Relaxed structures: Fm-3m Rh2P(110) on Pm-3m RbCaF3(110)

4 cells of Rh2P(110) on 3 of RbCaF3(110), with [1-10] along [1-11]; the film is strained by −1.1% and −1.1% in the plane and +1.2% along its normal. The learned potential PET-MAD placed the film on the substrate, for up to three pairs of terminations. DFT then relaxed up to 6 Å on each side of the interface, with the rest of the substrate held and the rest of the film rigid, and the same atoms of each slab alone.

The interface (18 Ca, 54 F, 24 P, 18 Rb and 48 Rh atoms), relaxed in r2SCAN+rVV10:
162
Lattice="4.4376 6.2758 0 -8.8753 6.2758 0 0 0 43.2" pbc="T T F"
F -2.216 1.978 6.845
F -6.654 8.254 6.845
F -2.216 8.254 6.845
F -4.434 5.999 7.744
F 0.004 5.999 7.744
F -4.434 12.275 7.744
Ca -6.652 6.368 7.868
Ca -2.214 6.368 7.868
Ca 2.224 6.368 7.868
Rb 0.003 3.101 7.951
Rb -4.435 9.377 7.951
Rb 0.003 9.377 7.951
F -2.219 4.557 9.232
F 2.219 4.557 9.232
F -2.219 10.833 9.232
F -6.662 7.575 9.679
F -2.224 7.575 9.679
F 2.213 7.575 9.679
Ca -2.217 3.124 10.968
F -4.436 3.17 10.99
F 0.002 3.17 10.99
Ca -6.654 9.4 10.968
F -4.436 9.446 10.99
Ca -2.217 9.4 10.968
Rb -4.436 6.248 11.062
Rb 0.001 6.248 11.062
Rb -4.437 12.524 11.062
F -2.219 1.569 12.56
F -6.656 4.707 12.56
F -2.219 4.707 12.56
F 2.219 4.707 12.56
F -6.656 7.845 12.56
F -2.219 7.845 12.56
F 0 0 14.129
Rb -4.438 3.138 14.129
Rb 0 3.138 14.129
Ca -6.656 6.276 14.129
F -4.438 6.276 14.129
Ca -2.219 6.276 14.129
F 0 6.276 14.129
Ca 2.219 6.276 14.129
Rb -4.438 9.414 14.129
F -2.219 1.569 15.698
F -6.657 4.707 15.698
F -2.219 4.707 15.698
F 2.219 4.707 15.698
F -6.656 7.845 15.698
F -2.219 7.845 15.698
Rb 0 0 17.267
F -4.438 3.138 17.267
Ca -2.219 3.138 17.267
F 0 3.138 17.267
Ca 2.219 3.138 17.267
Rb -4.438 6.276 17.267
Rb 0 6.276 17.267
F -4.438 9.414 17.267
Ca -2.219 9.414 17.267
F -2.219 1.569 18.836
F -6.656 4.707 18.836
F -2.219 4.707 18.836
F 2.219 4.707 18.836
F -6.656 7.845 18.836
F -2.219 7.845 18.836
Rb -4.43 9.399 20.322
F -0.008 0.03 20.365
Rb -0.02 3.137 20.356
Ca -6.654 6.235 20.383
F -4.426 6.338 20.388
Ca -2.207 6.28 20.412
F 0.009 6.263 20.37
Ca 2.22 6.273 20.398
Rb 0.029 9.386 20.408
F -2.192 10.691 21.677
F 2.241 4.514 21.792
F -2.255 4.574 21.849
F -6.699 7.585 22.114
F 2.151 7.779 22.131
F -2.077 7.685 22.173
F 0.001 3.045 23.267
Rb -4.379 6.187 23.302
Rb 0.129 6.204 23.318
Rb 4.285 6.25 23.281
F -4.426 9.152 23.255
F -4.432 3.22 23.511
Ca -6.642 9.306 23.453
Ca -2.239 9.499 23.516
Ca -2.192 3.273 23.625
F -6.845 5.286 24.361
F 2.377 4.809 24.641
F -1.949 5.22 24.759
Rh 1.718 3.864 26.611
Rh -7.126 5.491 26.601
Rh -0.506 5.547 26.636
Rh -2.665 7.071 26.642
Rh -0.468 0.778 26.677
Rh -2.688 2.313 26.712
P -0.48 3.118 26.709
Rh -4.889 3.867 26.702
P -4.893 6.253 26.741
Rh -4.935 8.589 26.668
P -2.687 9.377 26.733
P 1.698 6.29 26.775
Rh 0.653 2.351 28.611
P -3.797 3.116 28.627
Rh -1.572 3.919 28.616
Rh -3.794 5.474 28.622
Rh 2.85 5.462 28.609
P -8.231 6.251 28.554
P -1.597 6.258 28.614
Rh -6.032 7.021 28.623
Rh -1.591 8.6 28.644
P -6.022 9.392 28.564
Rh -3.795 10.197 28.6
Rh 0.608 7.02 28.663
Rh -0.455 0.758 30.559
Rh -2.688 2.334 30.575
P -0.462 3.11 30.574
Rh -4.903 3.895 30.581
Rh 1.755 3.897 30.577
Rh -7.134 5.47 30.58
Rh -0.483 5.462 30.596
P 1.756 6.246 30.588
P -4.914 6.255 30.582
Rh -2.69 7.032 30.588
Rh -4.915 8.614 30.557
P -2.699 9.397 30.579
Rh 0.634 2.332 32.544
P -3.798 3.114 32.538
Rh -1.575 3.894 32.545
Rh -3.803 5.47 32.544
Rh 2.853 5.47 32.544
P -8.236 6.252 32.538
P -1.579 6.252 32.538
Rh -6.013 7.032 32.545
Rh 0.643 7.032 32.545
Rh -1.584 8.608 32.544
P -6.017 9.39 32.538
Rh -3.794 10.17 32.545
Rh -0.471 0.761 34.476
Rh -2.689 2.328 34.478
P -0.471 3.114 34.518
Rh -4.909 3.898 34.476
Rh 1.747 3.898 34.476
Rh -7.127 5.466 34.478
Rh -0.47 5.466 34.478
P -4.908 6.252 34.518
P 1.748 6.252 34.518
Rh -2.69 7.036 34.476
Rh -4.908 8.604 34.478
P -2.689 9.39 34.518
Rh 0.633 2.334 36.414
P -3.799 3.115 36.388
Rh -1.571 3.892 36.418
Rh -3.804 5.471 36.414
Rh 2.852 5.471 36.414
P -8.237 6.252 36.388
P -1.58 6.252 36.388
Rh -6.009 7.03 36.418
Rh 0.648 7.03 36.418
Rh -1.585 8.609 36.414
P -6.018 9.39 36.388
Rh -3.79 10.168 36.418

The strained slab of Fm-3m Rh2P(110) alone (24 P and 48 Rh atoms), relaxed in r2SCAN+rVV10:
72
Lattice="4.4376 6.2758 0 -8.8753 6.2758 0 0 0 23.04" pbc="T T F"
Rh -0.446 0.722 6.637
Rh -2.691 2.309 6.638
Rh -4.884 3.859 6.637
Rh 1.773 3.859 6.637
Rh -7.129 5.447 6.638
Rh -0.472 5.447 6.638
Rh -2.664 6.997 6.637
Rh -4.91 8.585 6.637
P -0.459 3.084 6.655
P -4.897 6.222 6.655
P 1.76 6.222 6.655
P -2.678 9.36 6.655
Rh 0.649 2.301 8.579
P -3.787 3.085 8.557
Rh -1.567 3.868 8.58
Rh -3.789 5.439 8.579
Rh 2.868 5.439 8.579
P -8.225 6.223 8.557
P -1.568 6.222 8.557
Rh -6.004 7.006 8.58
Rh 0.652 7.006 8.58
Rh -1.57 8.577 8.579
P -6.006 9.36 8.557
Rh -3.786 10.143 8.58
Rh -0.453 0.727 10.534
Rh -2.684 2.304 10.534
P -0.459 3.084 10.534
Rh -4.891 3.865 10.534
Rh 1.766 3.865 10.534
Rh -7.122 5.442 10.534
Rh -0.465 5.442 10.534
P -4.896 6.222 10.534
P 1.76 6.222 10.534
Rh -2.672 7.002 10.534
Rh -4.903 8.58 10.534
P -2.678 9.36 10.534
Rh 0.646 2.303 12.498
P -3.787 3.085 12.492
Rh -1.564 3.865 12.498
Rh -3.792 5.441 12.498
Rh 2.865 5.441 12.498
P -8.224 6.223 12.492
P -1.568 6.223 12.492
Rh -6.002 7.003 12.498
Rh 0.655 7.003 12.498
Rh -1.573 8.579 12.498
P -6.006 9.361 12.492
Rh -3.783 10.141 12.498
Rh -0.46 0.732 14.43
Rh -2.678 2.299 14.432
Rh -4.897 3.869 14.43
Rh 1.759 3.87 14.43
Rh -7.115 5.437 14.432
Rh -0.459 5.437 14.432
Rh -2.679 7.007 14.43
Rh -4.897 8.575 14.432
P -0.459 3.085 14.472
P -4.897 6.223 14.472
P 1.76 6.223 14.472
P -2.678 9.361 14.472
P -3.788 3.086 16.342
P -8.225 6.223 16.342
P -1.569 6.223 16.342
P -6.007 9.361 16.342
Rh 0.645 2.305 16.367
Rh -1.56 3.863 16.372
Rh -3.793 5.442 16.367
Rh 2.864 5.442 16.367
Rh -5.997 7.001 16.372
Rh 0.659 7.001 16.372
Rh -1.574 8.58 16.367
Rh -3.779 10.139 16.372
